Relaxed structures from a DFT study of TiI4 adsorbed on Si0.5Ge0.5(100)-(2×1), with one H on each dimer atom

They can include metastable forms and reference structures, such as a clean host or a free molecule. Learned potentials proposed many of the starting structures, and made any amorphous part.

A slab (Ge28H24I4Si28Ti), relaxed in r2SCAN+rVV10 with the first 32 atoms held:
85
Lattice="11.0667 0 0 0 11.0667 0 0 0 32" pbc="T T F"
H 3.598 0.842 5.015
H 9.121 0.841 5.006
H 4.704 1.916 5.021
H 10.257 1.954 5.036
H 0.807 3.582 5.037
H 6.372 3.599 5.017
H 1.93 4.685 5.029
H 7.483 4.721 5.046
H 9.133 6.326 5.044
H 3.584 6.371 5
H 4.724 7.489 5.036
H 10.237 7.505 5.044
H 0.831 9.102 5.049
H 6.342 9.119 5.042
H 1.928 10.234 5.017
H 7.467 10.225 5.018
Ge 2.767 0 5.959
Ge 8.3 0 5.959
Si 0 2.767 5.959
Ge 5.533 2.767 5.959
Ge 2.767 5.533 5.959
Si 8.3 5.533 5.959
Si 0 8.3 5.959
Si 5.533 8.3 5.959
Si 1.383 1.383 7.343
Ge 6.917 1.383 7.343
Si 4.15 4.15 7.343
Ge 9.683 4.15 7.343
Si 1.383 6.917 7.343
Si 6.917 6.917 7.343
Ge 4.15 9.683 7.343
Ge 9.683 9.683 7.343
Si 2.724 2.807 8.675
Si 0.052 5.511 8.703
Ge 5.533 5.533 8.72
Ge 2.754 8.277 8.742
Si 8.259 8.302 8.689
Si 5.548 11.048 8.715
Ge 11.065 0.045 8.759
Ge 8.333 2.74 8.787
Ge 4.116 1.386 9.987
Ge 9.668 6.898 9.986
Si 1.369 4.128 10.137
Si 6.931 4.162 10.058
Si 1.396 9.702 10.055
Si 9.718 1.399 10.228
Ge 4.161 6.916 10.221
Ge 6.906 9.666 10.167
Ge 5.532 2.779 11.367
Si 8.281 5.54 11.352
Ge 11.057 8.322 11.363
Si 2.766 11.058 11.356
Si 0.039 2.763 11.581
Ge 2.731 5.49 11.621
Si 5.536 8.304 11.635
Ge 8.342 11.059 11.63
Si 1.459 1.289 12.828
Ge 9.632 4.233 12.848
Si 6.991 6.839 12.834
Si 4.082 9.774 12.831
Ge 6.83 1.436 12.924
Ge 1.291 6.986 12.934
Si 9.779 9.607 12.905
Ge 4.224 4.076 12.961
Si 5.002 0.449 14.104
Ge 3.267 2.166 14.15
Si 6.077 5.078 14.105
Si 10.515 6.055 14.116
Ge 8.794 7.786 14.114
Ge 2.266 8.884 14.122
Si 0.506 10.588 14.066
Ge 7.775 3.32 14.153
H 5.355 0.033 15.493
H 5.773 5.497 15.505
H 10.837 5.655 15.512
H 8.37 8.151 15.545
H 0.16 10.975 15.466
H 2.853 2.482 15.593
H 8.158 2.981 15.602
H 2.665 8.574 15.572
I 2.881 5.574 16.859
I 10.995 2.701 17.16
Ti 0.935 4.754 18.28
I 10.259 6.59 18.569
I 1.824 4.085 20.564
